Relaxed surfaces of HfBiS3Cl (Pnma)

Miller indices refer to the conventional cell with roughly a = 12.8 Å, b = 3.7 Å, c = 13.1 Å. A slab's termination, or an adsorbate's site, needn't be the most stable one. Unless it was free, the lattice is the bulk crystal's, which may come from another functional.

A (101) slab (8 Bi, 8 Cl, 8 Hf and 24 S atoms), relaxed in r2SCAN+rVV10:
48
Lattice="3.7888 0 0 0 18.1428 0 0 0 34.5829" pbc="T T F"
Cl 2.842 14.906 7.935
Bi 0.947 16.852 8.371
S 2.842 0.593 8.977
Cl 2.842 4.173 9.11
S 0.947 7.1 10.604
S 0.947 16.288 10.855
Bi 0.947 4.535 11.086
Hf 2.842 18.012 11.336
S 2.842 9.944 11.519
S 0.947 1.417 12.091
S 0.947 12.984 12.219
Hf 2.842 7.501 12.298
S 2.842 5.11 12.959
Hf 0.947 10.684 13.068
S 2.842 17.021 13.719
S 0.947 8.18 13.94
Bi 2.842 13.713 14.072
Hf 0.947 0.442 14.576
S 2.842 11.2 14.769
S 2.842 2.079 15.091
Cl 0.947 14.249 15.98
Cl 2.842 5.532 16.358
S 0.947 17.643 16.823
Bi 0.947 7.412 16.945
Bi 2.842 1.312 17.638
S 2.842 9.224 17.759
Cl 0.947 3.191 18.225
Cl 2.842 12.618 18.603
S 0.947 6.644 19.492
S 0.947 15.666 19.814
Hf 2.842 8.282 20.007
Bi 0.947 13.154 20.511
S 2.842 0.544 20.643
S 0.947 9.846 20.864
Hf 2.842 16.183 21.515
S 0.947 3.613 21.624
Hf 0.947 1.222 22.285
S 2.842 13.882 22.364
S 2.842 7.306 22.492
S 0.947 16.923 23.064
Hf 0.947 8.855 23.247
Bi 2.842 4.188 23.497
S 2.842 10.579 23.728
S 2.842 1.624 23.979
Cl 0.947 4.551 25.473
S 0.947 8.13 25.606
Bi 2.842 10.015 26.212
Cl 0.947 11.961 26.648

A (001) slab (4 Bi, 4 Cl, 4 Hf and 12 S atoms), relaxed in r2SCAN+rVV10:
24
Lattice="3.7888 0 0 0 12.5806 0 0 0 27.8524" pbc="T T F"
S 2.842 10.276 7.493
Bi 0.947 8.445 8.254
Cl 2.842 6.577 8.948
S 0.947 0.259 9.244
Hf 2.842 11.234 9.766
S 0.947 9.587 10.543
S 2.842 2.869 10.743
Hf 0.947 1.359 11.594
Cl 0.947 5.948 11.975
S 2.842 12.248 12.176
Bi 2.842 4.243 12.988
S 0.947 2.44 13.804
S 0.947 8.73 14.048
Bi 2.842 10.533 14.864
S 2.842 5.958 15.676
Cl 0.947 12.239 15.878
Hf 0.947 7.649 16.258
S 2.842 9.159 17.109
S 0.947 3.297 17.309
Hf 2.842 4.943 18.086
S 0.947 6.55 18.609
Cl 2.842 0.286 18.904
Bi 0.947 2.154 19.599
S 2.842 3.985 20.36

A (212) slab (16 Bi, 16 Cl, 16 Hf and 48 S atoms), relaxed in r2SCAN+rVV10 with the first 34 atoms held:
96
Lattice="15.11 0 0 -3.8002 14.1863 0 0 0 27.7692" pbc="T T F"
Bi 14.455 2.059 11.587
Hf 8.176 2.994 11.934
Hf -2.229 13.31 12.102
Cl 2.65 5.084 12.171
S 6.758 5.126 12.365
S 10.252 4.516 12.498
Cl -0.75 4.557 12.692
Hf 0.329 10.518 12.76
Hf 8.834 6.648 12.929
S 1.326 1.425 13.212
Bi 2.555 7.582 13.276
S 7.179 8.571 13.314
S 12.853 1.022 13.549
S 10.762 8.064 13.451
Bi 9.16 10.267 13.725
S -0.153 12.901 13.673
Cl 3.955 13.036 13.818
Bi 5.95 0.89 14.044
Cl 7.355 12.307 13.951
S 11.463 12.442 14.097
S 2.257 10.135 14.22
S 4.348 3.092 14.318
S 7.931 2.586 14.455
Bi 12.555 3.574 14.494
S -1.326 9.732 14.557
Hf 6.276 4.509 14.841
Hf 14.781 0.639 15.009
Cl 0.75 6.599 15.077
S 4.858 6.641 15.272
S 8.352 6.031 15.404
Cl 12.46 6.072 15.599
Hf -1.571 12.033 15.667
Hf 6.934 8.163 15.836
Bi 0.655 9.097 16.183
S 10.811 5.506 7.523
S -1.37 12.714 7.508
Bi 12.853 6.9 7.866
Cl 11.556 9.101 7.962
S 0.096 9.515 8.274
S 5.378 13.929 8.507
S 1.811 6.554 8.71
Bi 1.966 0.722 8.812
Cl 3.997 3.235 8.957
Hf -0.406 11.604 9.399
S 8.689 3.469 9.485
Hf 10.172 1.568 9.589
S 12.202 2.862 9.64
Cl 0.679 3.276 9.643
Hf 10.809 4.994 9.925
Bi 3.824 5.704 9.939
Hf 1.687 8.659 9.96
S 11.277 13.853 10.303
S 12.828 6.388 10.368
S 9.125 6.97 10.39
S -0.293 13.987 10.613
S 1.712 11.214 10.74
Bi 11.064 8.637 10.857
Cl 9.447 10.704 10.862
Bi 4.396 13.258 10.944
S 3.889 8.357 10.99
Cl 5.884 11.277 11.004
S -1.869 10.896 11.252
S 6.312 1.523 11.475
S 9.832 0.969 11.871
S 0.322 8.089 11.888
S -0.322 3.068 15.881
S 5.278 10.188 15.898
S 8.798 9.634 16.294
S 1.869 0.261 16.517
S 11.221 2.8 16.78
Bi 6.914 12.085 16.825
Cl 5.426 14.066 16.765
Cl 5.663 0.453 16.907
Bi 4.046 2.52 16.913
S 9.598 14.129 17.029
S 11.603 11.356 17.156
S 5.985 4.186 17.379
S 2.282 4.769 17.401
S 0.033 11.49 17.466
Hf 13.423 2.498 17.809
Bi 11.286 5.452 17.831
Hf 4.301 6.163 17.844
Cl -0.679 7.88 18.127
S 2.908 8.294 18.13
Hf 4.938 9.588 18.181
S 6.421 7.688 18.284
Hf -3.394 13.739 18.37
Cl 11.113 7.921 18.812
Bi -1.966 10.435 18.958
S 13.299 4.602 19.059
S 5.932 11.414 19.263
S -0.096 1.641 19.496
Cl 3.554 2.056 19.807
Bi 2.257 4.257 19.903
S 4.299 5.65 20.246
S -2.43 12.629 20.261

A (212) slab (24 Bi, 24 Cl, 24 Hf and 72 S atoms), relaxed in r2SCAN+rVV10 with the first 36 atoms held:
144
Lattice="15.11 0 0 -3.8002 14.1863 0 0 0 33.5831" pbc="T T F"
Bi 12.555 3.574 14.494
S -1.326 9.732 14.557
Hf 6.276 4.509 14.841
Hf 14.781 0.639 15.009
Cl 0.75 6.599 15.077
S 4.858 6.641 15.272
S 8.352 6.031 15.404
Cl 12.46 6.072 15.599
Hf -1.571 12.033 15.667
Hf 6.934 8.163 15.836
S -0.574 2.94 16.119
Bi 0.655 9.097 16.183
S 5.279 10.086 16.221
S 8.862 9.579 16.358
S 10.953 2.537 16.456
S 1.747 0.229 16.58
Bi 7.26 11.782 16.632
Cl 5.855 0.365 16.725
Cl 5.455 13.822 16.858
Bi 4.05 2.405 16.951
S 9.563 13.957 17.003
S 0.357 11.649 17.127
S 2.448 4.607 17.225
S 6.031 4.101 17.362
Bi 10.655 5.089 17.4
S 11.884 11.247 17.464
Hf 4.376 6.024 17.748
Hf 12.881 2.154 17.916
Cl -1.15 8.114 17.984
S 2.958 8.155 18.179
S 6.452 7.546 18.311
Cl 10.56 7.587 18.506
Hf -3.472 13.547 18.574
Hf 5.034 9.677 18.742
S 12.636 4.454 19.026
Bi -1.245 10.612 19.09
S 10.815 5.542 7.539
S -1.398 12.661 7.532
Bi 12.867 6.949 7.89
Cl 11.533 9.12 7.87
S 0.013 9.49 8.309
S 5.372 14.099 8.434
S 1.759 6.593 8.602
Cl 3.924 3.238 8.656
Bi 1.969 0.672 8.792
Cl 0.573 3.285 9.441
Hf -0.44 11.579 9.456
S 8.635 3.578 9.59
Hf 10.108 1.684 9.657
S 12.159 2.942 9.684
Bi 3.822 5.666 9.685
Hf 10.746 5.09 9.933
Hf 1.653 8.642 9.953
S 11.305 13.86 10.319
S 12.759 6.5 10.406
S 9.057 7.014 10.397
S -0.264 13.981 10.609
Bi 11.006 8.726 10.807
S 1.692 11.173 10.753
Bi 4.329 13.341 10.78
S 3.885 8.302 10.924
Cl 5.823 11.369 10.891
Cl 9.337 10.792 10.967
S -1.879 10.908 11.321
S 6.271 1.638 11.401
Bi 14.405 2.145 11.427
Cl 2.771 4.831 11.84
S 9.733 0.983 11.899
S 0.331 8.044 11.891
Hf 8.063 3.062 12.082
Hf -2.192 13.415 12.157
S 6.735 5.174 12.398
S 10.264 4.542 12.546
Cl -0.753 4.565 12.653
Hf 0.336 10.502 12.831
Hf 8.852 6.592 12.918
S 1.304 1.465 13.199
Bi 2.609 7.479 13.162
S 10.814 8.086 13.349
S 7.184 8.563 13.314
S 12.876 1.034 13.537
Cl 3.815 12.945 13.624
Bi 9.116 10.273 13.739
S -0.115 12.854 13.712
Bi 5.994 0.834 13.94
Cl 7.352 12.284 13.907
S 2.336 9.973 14.14
S 11.481 12.462 14.068
S 4.344 3.102 14.347
S 7.914 2.565 14.537
S 3.395 11.621 19.046
S 6.965 11.084 19.236
S 8.974 4.214 19.443
S -0.171 1.724 19.515
Bi 5.315 13.353 19.643
Cl 3.958 1.903 19.676
Bi 2.194 3.913 19.844
S 11.425 1.332 19.871
Cl 7.495 1.241 19.959
S -1.566 13.152 20.046
S 0.496 6.1 20.234
S 4.126 5.623 20.269
Bi 8.701 6.707 20.421
S 10.006 12.721 20.384
Hf 2.458 7.594 20.665
Hf 10.974 3.685 20.752
Cl 12.062 9.621 20.93
S 1.046 9.645 21.038
S 4.575 9.012 21.185
Hf 13.501 0.771 21.426
Hf 3.247 11.125 21.501
S 10.978 6.142 21.692
Cl 8.538 9.356 21.743
S 1.577 13.203 21.685
Bi -3.095 12.041 22.156
S 5.039 12.548 22.182
S 13.189 3.278 22.262
Cl 1.973 3.394 22.617
Cl 5.487 2.818 22.692
S 7.424 5.885 22.659
Bi 6.981 0.846 22.803
S 9.618 3.014 22.83
Bi 0.304 5.46 22.776
S 11.573 0.206 22.974
S 2.253 7.172 23.186
S -1.449 7.686 23.177
S 0.005 0.326 23.265
Hf 9.657 5.544 23.63
Hf 0.564 9.096 23.65
Bi 7.488 8.52 23.898
S -0.849 11.244 23.899
Hf 1.201 12.502 23.926
S 2.675 10.609 23.993
Hf 11.75 2.607 24.127
Cl 10.737 10.902 24.142
Bi 9.341 13.514 24.791
Cl 7.386 10.948 24.927
S 9.551 7.593 24.981
S 5.938 0.087 25.149
S 11.296 4.697 25.274
Cl -0.223 5.066 25.713
Bi -1.558 7.237 25.693
S 0.495 8.644 26.044
S 12.708 1.526 26.052

A (103) slab (20 Bi, 20 Cl, 20 Hf and 60 S atoms), relaxed in r2SCAN+rVV10:
120
Lattice="3.7888 0 0 0 39.9415 0 0 0 39.0125" pbc="T T F"
S 2.842 38.743 7.606
Bi 0.947 36.799 7.994
Cl 2.842 34.878 8.551
S 0.947 23.132 9.084
S 2.842 20.148 9.926
S 0.947 1.021 9.968
Hf 2.842 39.279 10.028
Cl 2.842 14.024 10.44
Bi 2.842 24.632 10.391
S 0.947 37.503 10.432
S 0.947 17.225 10.475
Hf 0.947 21.511 10.931
Cl 0.947 26.187 11.618
S 2.842 10.804 11.792
Hf 2.842 18.359 11.794
Cl 2.842 6.847 11.896
Bi 0.947 8.829 11.899
Bi 0.947 15.171 12.082
S 2.842 22.811 12.196
S 2.842 3.017 12.309
Hf 0.947 1.295 12.569
S 2.842 39.478 12.594
S 0.947 19.755 12.89
S 0.947 34.866 12.852
S 2.842 16.557 13.482
S 2.842 31.898 13.77
Bi 2.842 36.434 14.08
Hf 2.842 10.961 14.246
S 0.947 12.694 14.287
S 0.947 9.18 14.446
S 0.947 28.968 14.411
Cl 0.947 5.427 14.595
Cl 2.842 25.672 14.643
Hf 0.947 33.308 14.739
Bi 2.842 3.457 14.907
S 0.947 1.49 15.021
Cl 0.947 37.832 15.493
Hf 2.842 30.165 15.664
S 2.842 22.416 15.782
S 2.842 34.623 15.95
Bi 0.947 20.453 15.978
Bi 0.947 26.992 16.139
Cl 2.842 18.502 16.326
S 2.842 14.608 16.665
S 2.842 11.12 16.843
S 0.947 31.587 16.751
Hf 0.947 12.919 16.933
S 2.842 28.454 17.449
S 0.947 7.248 17.503
S 2.842 4.079 18.034
Hf 2.842 22.727 18.219
S 0.947 24.494 18.189
S 0.947 1.067 18.511
S 0.947 21.02 18.548
Cl 2.842 37.728 18.518
Bi 2.842 8.636 18.921
Cl 0.947 17.007 18.881
Hf 0.947 5.443 19.159
Bi 2.842 15.089 19.286
S 0.947 13.094 19.364
S 2.842 34.456 19.648
Bi 0.947 32.462 19.726
Hf 2.842 2.166 19.853
Cl 2.842 30.544 20.131
Bi 0.947 38.915 20.092
S 2.842 6.542 20.501
Cl 0.947 9.823 20.495
S 2.842 26.531 20.465
S 2.842 23.057 20.823
Hf 0.947 24.824 20.794
S 0.947 3.531 20.979
S 2.842 0.361 21.509
S 0.947 19.097 21.564
Hf 2.842 34.632 22.079
S 0.947 36.431 22.17
S 2.842 15.964 22.262
S 0.947 32.942 22.347
Cl 0.947 29.049 22.686
Bi 2.842 20.558 22.873
Bi 2.842 27.098 23.034
S 0.947 12.928 23.063
S 0.947 25.135 23.23
Hf 0.947 17.385 23.349
Cl 2.842 9.719 23.52
S 2.842 6.119 23.992
Bi 0.947 4.152 24.105
Hf 2.842 14.242 24.273
Cl 2.842 2.182 24.417
Cl 0.947 21.879 24.37
S 2.842 18.583 24.601
S 2.842 38.371 24.567
S 2.842 34.857 24.725
Hf 0.947 36.59 24.766
Bi 0.947 11.116 24.932
S 0.947 15.653 25.243
S 0.947 30.994 25.531
S 2.842 27.796 26.123
S 2.842 12.685 26.16
Hf 2.842 6.314 26.443
S 0.947 8.072 26.419
S 0.947 4.592 26.703
S 0.947 24.739 26.816
Bi 2.842 32.38 26.931
Cl 0.947 0.762 27.116
Bi 2.842 38.721 27.113
Hf 0.947 29.192 27.219
S 0.947 36.747 27.22
Cl 2.842 21.364 27.395
Hf 2.842 26.04 28.081
S 2.842 30.326 28.537
S 2.842 10.048 28.58
Bi 0.947 22.919 28.622
Cl 0.947 33.527 28.572
S 2.842 6.588 29.045
Hf 0.947 8.272 28.985
S 0.947 27.403 29.087
S 2.842 24.418 29.928
Cl 0.947 12.673 30.461
Bi 2.842 10.752 31.019
S 0.947 8.808 31.406

A (211) slab (16 Bi, 16 Cl, 16 Hf and 48 S atoms), relaxed in r2SCAN+rVV10 with the first 34 atoms held:
96
Lattice="13.6105 0 0 -2.1094 14.5342 0 0 0 27.0349" pbc="T T F"
Bi 8.323 10.81 11.19
S 6.124 9.353 11.297
Bi 11.038 3.783 11.607
Cl 6.847 13.058 11.674
Hf 12.982 0.618 11.81
Hf -0.426 12.094 12.075
Cl 3.599 14.188 12.211
Bi 1.518 8.928 12.278
S 6.432 3.359 12.588
Cl 11.459 6.308 12.566
Bi 4.233 1.902 12.695
S -0.373 2.965 12.816
S 1.676 0.01 12.934
S 1.715 11.526 13.12
S 2.981 4.29 13.173
Hf 5.122 5.479 13.202
S 7.427 6.756 13.235
S 4.075 7.778 13.8
Hf 6.379 9.055 13.833
S 9.786 3.008 13.915
S 8.52 10.245 13.862
S 9.825 14.524 14.101
S 11.874 11.569 14.218
Bi 7.268 12.632 14.34
S 5.069 11.175 14.446
Cl 0.042 8.227 14.469
Cl 7.902 0.346 14.824
Bi 9.983 5.606 14.757
Hf 11.927 2.441 14.96
Hf -1.481 13.916 15.225
Cl 4.654 1.476 15.361
Bi 0.463 10.751 15.428
S 5.377 5.181 15.738
Bi 3.178 3.725 15.845
S 9.899 6.365 6.782
S 10.602 14.246 7.172
S 6.118 4.142 7.532
S 11.841 10.9 7.83
Cl 1.48 4.327 7.928
Hf 7.925 5.616 7.857
Bi 9.369 8.732 7.914
S -0.244 7.851 8.001
S 6.906 7.766 8.243
Bi 12.774 1.982 8.408
Cl 8.216 11.321 8.519
Bi 1.884 6.77 8.781
Hf -1.827 13.08 8.897
Cl 4.735 12.348 8.995
Hf 0.101 9.96 9.181
Cl 12.035 4.705 9.368
Bi 3.56 14.486 9.592
S 7.554 1.572 9.658
S 2.426 9.48 9.76
S 0.493 12.532 9.763
S 0.966 0.955 9.879
S 4.015 2.41 10.027
Hf 6.116 3.548 9.984
S 8.418 5.008 10.141
S 11.086 1.27 10.383
S 9.558 8.379 10.493
S 5.069 5.992 10.723
Hf 7.269 7.226 10.797
S 10.748 12.667 11.1
Cl 1.11 6.26 11.162
S -0.882 9.626 11.384
S 12.383 4.908 15.651
S 0.753 1.867 15.935
Cl 10.391 8.274 15.872
Hf 4.232 7.308 16.238
S 6.432 8.543 16.312
S 1.944 6.155 16.542
S 0.415 13.264 16.652
S 3.083 9.526 16.894
S 7.486 12.125 17.008
Hf 5.386 10.986 17.051
S 10.535 13.579 17.156
S 11.008 2.003 17.272
S 9.075 5.054 17.274
Bi 7.941 0.048 17.442
S 3.947 12.962 17.377
Cl -0.534 9.829 17.667
Hf 11.4 4.574 17.854
Cl 6.766 2.187 18.04
Hf 13.328 1.454 18.138
Bi 9.617 7.764 18.254
Cl 3.285 3.213 18.516
Bi -1.273 12.552 18.627
S 4.595 6.769 18.792
S 11.745 6.683 19.034
Bi 2.132 5.802 19.121
Cl 10.021 10.207 19.107
S -0.34 3.634 19.205
Hf 3.576 8.918 19.178
S 5.383 10.392 19.503
S 0.899 0.288 19.863
S 1.602 8.169 20.253

A (111) slab (16 Bi, 16 Cl, 16 Hf and 48 S atoms), relaxed in r2SCAN+rVV10 with the first 44 atoms held:
96
Lattice="13.6105 0 0 -1.0547 13.0963 0 0 0 30.1704" pbc="T T F"
Bi 9.378 10.041 11.93
Cl 12.514 5.34 12.183
S 11.934 11.935 12.154
S 4.036 3.235 12.287
Bi 2.573 7.953 12.534
Hf 6.177 4.383 12.601
S 10.841 1.813 12.699
S 8.481 5.614 12.94
Cl 7.902 12.107 12.94
Hf 0.629 11.074 13.098
Hf 12.982 1.011 13.577
S 5.129 6.471 13.734
Cl 4.654 13.074 13.734
S 2.77 10.272 13.976
Bi 11.038 4.132 14.14
Hf 7.434 7.703 14.073
S 9.575 8.85 14.388
S 1.676 0.15 14.521
Cl 1.096 6.745 14.492
Bi 4.233 2.044 14.744
S 6.432 3.484 14.991
S 13.237 3.047 15.118
S -0.681 10.05 15.052
S 6.124 9.612 15.179
Bi 8.323 11.052 15.426
S 10.88 12.946 15.65
Cl 11.459 6.351 15.679
S 2.981 4.247 15.783
Bi 1.518 8.964 16.03
Hf 5.122 5.394 16.097
S 9.786 2.824 16.194
Cl 7.902 0.022 16.436
S 7.427 6.625 16.436
Hf -0.426 12.086 16.594
Hf 11.927 2.022 17.072
Cl 4.654 0.989 17.23
S 4.075 7.482 17.23
S 1.715 11.283 17.472
Bi 9.983 5.143 17.636
Hf 6.379 8.714 17.569
S 8.52 9.861 17.883
S 0.621 1.161 18.017
Cl 0.042 7.756 17.987
Bi 3.178 3.056 18.24
S 8.14 7.568 8.253
Bi 10.318 8.789 8.404
S 6.109 1.872 8.51
Cl 0.374 4.225 8.483
S 0.011 7.882 8.455
S -0.567 11.167 8.519
Bi 1.967 6.393 8.76
S 12.147 0.898 9.005
Cl 9.203 10.958 9.182
S 9.628 4.505 9.497
Hf 7.512 3.364 9.653
S 3.199 8.722 9.843
Hf 0.989 9.747 9.772
S 6.235 5.337 10.231
Hf -0.722 12.968 10.184
Cl 5.602 11.77 10.337
Bi 12.211 3.002 10.507
Hf 8.549 6.619 10.477
S 10.713 7.846 10.759
Bi 5.507 0.801 10.947
S 1.61 12.019 10.975
Cl 2.017 5.55 11.153
S 0.756 1.955 11.635
S 7.22 8.563 11.664
S 7.534 2.318 11.805
S 0.147 8.876 11.894
S 12.409 4.22 18.276
S 5.022 10.778 18.366
S 5.336 4.534 18.506
S 11.8 11.141 18.536
Cl 10.538 7.546 19.018
S 10.945 1.077 19.196
Bi 7.049 12.295 19.223
S 1.843 5.251 19.411
Hf 4.006 6.477 19.693
Bi 0.345 10.095 19.663
Cl 6.954 1.326 19.833
S 6.321 7.759 19.939
Hf 13.277 0.128 19.986
S 9.357 4.374 20.327
Hf 11.567 3.35 20.399
Hf 5.044 9.733 20.517
S 2.928 8.591 20.673
Cl 3.353 2.138 20.988
S 0.409 12.198 21.166
Bi 10.589 6.703 21.41
S 13.123 1.93 21.652
S 12.545 5.214 21.715
Cl 12.182 8.871 21.687
S 6.447 11.224 21.66
Bi 2.238 4.307 21.767
S 4.415 5.529 21.918

A (111) slab (24 Bi, 24 Cl, 24 Hf and 72 S atoms), relaxed in r2SCAN+rVV10 with the first 44 atoms held:
144
Lattice="13.6105 0 0 -1.0547 13.0963 0 0 0 37.162" pbc="T T F"
Bi 8.323 11.052 15.426
S 10.88 12.946 15.65
Cl 11.459 6.351 15.679
S 2.981 4.247 15.783
Bi 1.518 8.964 16.03
Hf 5.122 5.394 16.097
S 9.786 2.824 16.194
Cl 7.902 0.022 16.436
S 7.427 6.625 16.436
Hf -0.426 12.086 16.594
Hf 11.927 2.022 17.072
Cl 4.654 0.989 17.23
S 4.075 7.482 17.23
S 1.715 11.283 17.472
Bi 9.983 5.143 17.636
Hf 6.379 8.714 17.569
S 8.52 9.861 17.883
S 0.621 1.161 18.017
Cl 0.042 7.756 17.987
Bi 3.178 3.056 18.24
S 5.377 4.495 18.487
S 11.874 11.061 18.548
S 12.182 4.058 18.614
S 5.069 10.624 18.675
Bi 7.268 12.063 18.922
S 10.88 0.861 19.145
Cl 10.405 7.362 19.175
S 1.926 5.258 19.279
Bi 0.463 9.976 19.526
Hf 4.067 6.405 19.593
S 8.731 3.835 19.69
Cl 6.847 1.033 19.932
S 6.372 7.637 19.932
Hf 13.184 0 20.09
Hf 10.872 3.033 20.568
Cl 3.599 2 20.726
S 3.02 8.493 20.726
S 0.66 12.294 20.968
Bi 8.928 6.154 21.132
Hf 5.324 9.725 21.065
S 7.465 10.872 21.379
S 13.177 2.173 21.512
Cl 12.597 8.768 21.483
Bi 2.123 4.067 21.736
S 7.991 7.477 8.239
Cl 0.508 4.085 8.259
Bi 10.15 8.784 8.31
S 6.254 1.894 8.484
S -0.215 7.703 8.508
Bi 1.865 6.369 8.643
S 12.642 10.993 8.645
Cl 8.93 10.927 8.903
S 12.009 0.884 9.061
S 9.64 4.539 9.592
S 2.984 8.781 9.692
Hf 7.558 3.366 9.774
Hf 0.708 9.629 9.789
S 6.201 5.275 10.34
Cl 5.666 11.758 10.303
Hf -0.997 12.793 10.328
Bi 12.346 3.031 10.411
Hf 8.453 6.631 10.468
S 10.539 7.987 10.721
Bi 5.542 0.801 10.827
S 1.363 11.913 10.942
Cl 1.946 5.494 11.027
S 0.764 1.812 11.607
S 6.984 8.474 11.653
Bi 9.024 10.104 11.784
S 7.503 2.264 11.895
S 0.039 8.782 11.97
Cl 12.357 5.46 12.176
S 4.081 3.176 12.26
Bi 2.526 7.962 12.376
S 11.681 11.831 12.366
S 10.949 1.941 12.495
Hf 6.102 4.349 12.77
S 8.473 5.614 12.992
Cl 7.857 12.214 12.981
Hf 0.538 11.037 13.162
Hf 12.953 1.075 13.613
Cl 4.47 13.01 13.593
S 5.102 6.47 13.75
S 2.741 10.203 13.853
Bi 11.005 4.198 14.039
Hf 7.43 7.657 14.041
S 9.563 8.939 14.11
Cl 1.291 6.712 14.426
S 1.65 0.105 14.502
Bi 4.223 1.982 14.65
S 13.213 3.067 15.099
S 6.416 3.432 15.076
S -0.729 10.012 15.136
S 6.141 9.604 15.176
S 11.175 5.106 22.026
S 4.305 5.514 21.986
S 4.03 11.687 22.086
S 10.844 12.051 22.063
Bi 7.278 0.04 22.512
S 9.851 1.917 22.66
Cl 9.156 8.407 22.736
S 0.883 6.179 23.052
Hf 3.017 7.462 23.121
Bi -0.559 10.92 23.123
S 7.706 4.915 23.309
S 5.344 8.648 23.412
Hf 12.158 0.948 23.549
Cl 5.976 2.108 23.569
Hf 9.908 4.082 24
Cl 2.589 2.904 24.181
S 1.974 9.505 24.17
Hf 4.345 10.77 24.392
S 0.552 0.081 24.667
S 12.376 3.288 24.796
Bi 7.921 7.157 24.786
S 6.365 11.943 24.902
Cl 11.7 9.659 24.986
S 10.408 6.337 25.192
S 2.944 12.854 25.267
Bi 1.423 5.015 25.377
S 3.462 6.645 25.509
S 10.737 0.211 25.555
Cl 8.5 9.625 26.135
S 9.084 3.206 26.22
Bi 5.959 1.222 26.335
S -0.093 7.131 26.441
Hf 1.994 8.487 26.694
Hf 11.443 2.325 26.834
S 4.245 9.844 26.822
Bi 11.711 12.088 26.751
Cl 4.78 3.361 26.859
Hf 9.738 5.49 27.373
Hf 2.888 11.753 27.388
S 7.462 6.337 27.47
S 0.807 10.58 27.57
S 13.103 1.138 28.101
Cl 1.516 4.192 28.259
S 11.415 4.126 28.517
Bi 8.581 8.749 28.519
S 5.247 0.128 28.678
S 10.661 7.415 28.654
Bi 0.296 6.335 28.852
S 2.456 7.641 28.923
Cl 9.938 11.034 28.903

A (102) slab (8 Bi, 8 Cl, 8 Hf and 24 S atoms), relaxed in r2SCAN+rVV10 with the first 24 atoms held:
48
Lattice="3.7888 0 0 0 28.3544 0 0 0 29.4781" pbc="T T F"
S 0.947 23.349 12.791
S 2.842 27.409 12.75
Hf 0.947 0.805 13.05
S 2.842 2.536 13.031
Cl 2.842 13.839 13.004
S 2.842 20.17 13.041
S 0.947 17.118 13.241
Bi 0.947 8.517 13.3
Cl 2.842 6.549 13.391
S 2.842 10.486 13.473
Hf 0.947 21.421 14.301
Bi 2.842 24.623 14.302
Bi 0.947 14.896 14.667
Hf 2.842 18.097 14.668
S 0.947 0.678 15.495
Cl 0.947 4.615 15.578
Bi 2.842 2.647 15.669
S 2.842 22.401 15.728
S 0.947 8.627 15.938
Hf 2.842 10.358 15.919
S 0.947 19.348 15.928
Cl 0.947 25.679 15.964
S 0.947 12.109 16.218
S 2.842 16.169 16.178
Cl 2.842 23.812 7.583
Bi 0.947 25.802 7.599
S 2.842 27.787 7.699
S 0.947 25.854 10.144
Hf 2.842 27.666 10.164
S 0.947 0.982 10.455
S 2.842 10.175 18.536
S 0.947 6.151 18.71
S 2.842 2.944 18.841
Hf 0.947 11.9 18.806
S 2.842 13.68 18.773
Cl 2.842 24.819 18.91
S 0.947 28.198 19
Hf 0.947 4.126 20.14
Bi 2.842 7.32 20.289
Bi 0.947 26.066 20.421
Hf 2.842 0.88 20.482
S 0.947 11.822 21.26
Bi 2.842 13.806 21.324
Cl 0.947 15.79 21.269
S 2.842 5.083 21.613
S 0.947 2.076 21.698
Cl 0.947 8.343 22.016
S 2.842 27.313 21.995

A (310) slab (16 Bi, 16 Cl, 16 Hf and 48 S atoms), relaxed in r2SCAN+rVV10 with the first 36 atoms held:
96
Lattice="13.0725 0 0 0 16.9549 0 0 0 26.6584" pbc="T T F"
S 12.958 5.34 11.373
Hf 0.929 16.558 11.45
S 1.47 2.128 11.722
Cl 1.416 10.645 11.686
S 9.694 13.437 11.717
Bi 2.404 13.18 11.949
Bi 8.94 16.062 11.898
S 8.007 10.159 12.125
S 3.158 15.805 12.13
Cl 7.952 1.642 12.161
Hf 7.465 12.684 12.397
S 6.422 6.948 12.474
S 6.65 15.087 12.779
Hf 5.607 9.351 12.855
Cl 5.12 3.438 13.092
S 9.914 6.229 13.123
S 5.066 11.876 13.127
Bi 10.669 8.855 13.304
Bi 4.132 5.972 13.355
S 11.602 2.952 13.531
S 3.378 8.598 13.536
Cl 11.656 11.39 13.567
Hf 12.144 5.477 13.803
S 0.114 16.695 13.879
S 12.958 7.88 14.185
Hf 0.929 2.144 14.261
S 1.47 4.668 14.533
Cl 1.416 13.185 14.497
S 9.694 15.977 14.528
Bi 8.94 1.648 14.709
Bi 2.404 15.72 14.76
S 3.158 1.391 14.941
S 8.007 12.699 14.937
Cl 7.952 4.182 14.972
Hf 7.465 15.224 15.209
S 6.422 9.488 15.285
S 10.282 1.021 7.052
Bi 10.794 3.436 7.661
Cl 11.471 6.346 7.872
S 11.512 14.81 7.986
S 9.232 10.832 8.369
S 12.861 11.669 8.438
Hf 11.956 0.178 8.56
S 13.037 2.64 8.621
Cl 1.327 8.129 8.678
Hf 0.518 13.917 9.047
S 1.268 16.448 8.959
Bi 1.929 10.533 9.1
Bi 8.982 13.289 9.128
S 7.905 7.677 9.289
S 2.871 13.322 9.272
Cl 8.119 16.046 9.335
S 6.407 4.581 9.501
Hf 7.462 10.037 9.767
Cl 5.191 0.991 10.027
S 6.612 12.536 10.031
S 9.951 3.623 10.124
Hf 5.689 6.819 10.199
Bi 10.597 6.366 10.335
S 5.057 9.368 10.289
Bi 4.45 3.339 10.483
Cl 11.491 8.889 10.642
S 3.421 6.102 10.751
S 11.5 0.444 10.944
Hf 12.207 2.992 11.021
S 13.067 14.131 11.414
S 6.53 0.697 15.245
Hf 5.67 11.835 15.638
S 4.964 14.384 15.714
S 9.957 8.726 15.908
Cl 4.955 5.939 16.016
Bi 10.987 11.488 16.175
Bi 4.061 8.461 16.323
S 11.593 5.459 16.369
Hf 12.225 8.008 16.459
S 3.414 11.204 16.534
S 0.076 2.291 16.628
Cl 11.727 13.836 16.631
Hf 0.925 4.791 16.892
S 12.943 10.246 17.158
Cl 1.582 15.736 17.324
S 9.408 1.505 17.387
S 1.368 7.15 17.369
Bi 2.445 1.538 17.531
Hf 7.054 0.91 17.612
Bi 8.465 4.294 17.558
S 7.804 15.334 17.7
Cl 7.864 6.698 17.98
S 6.501 12.188 18.037
Hf 5.419 14.65 18.098
S 6.325 3.159 18.22
S 2.696 3.995 18.289
S 4.975 0.018 18.673
Cl 4.934 8.482 18.786
Bi 4.258 11.391 18.997
S 3.745 13.807 19.606
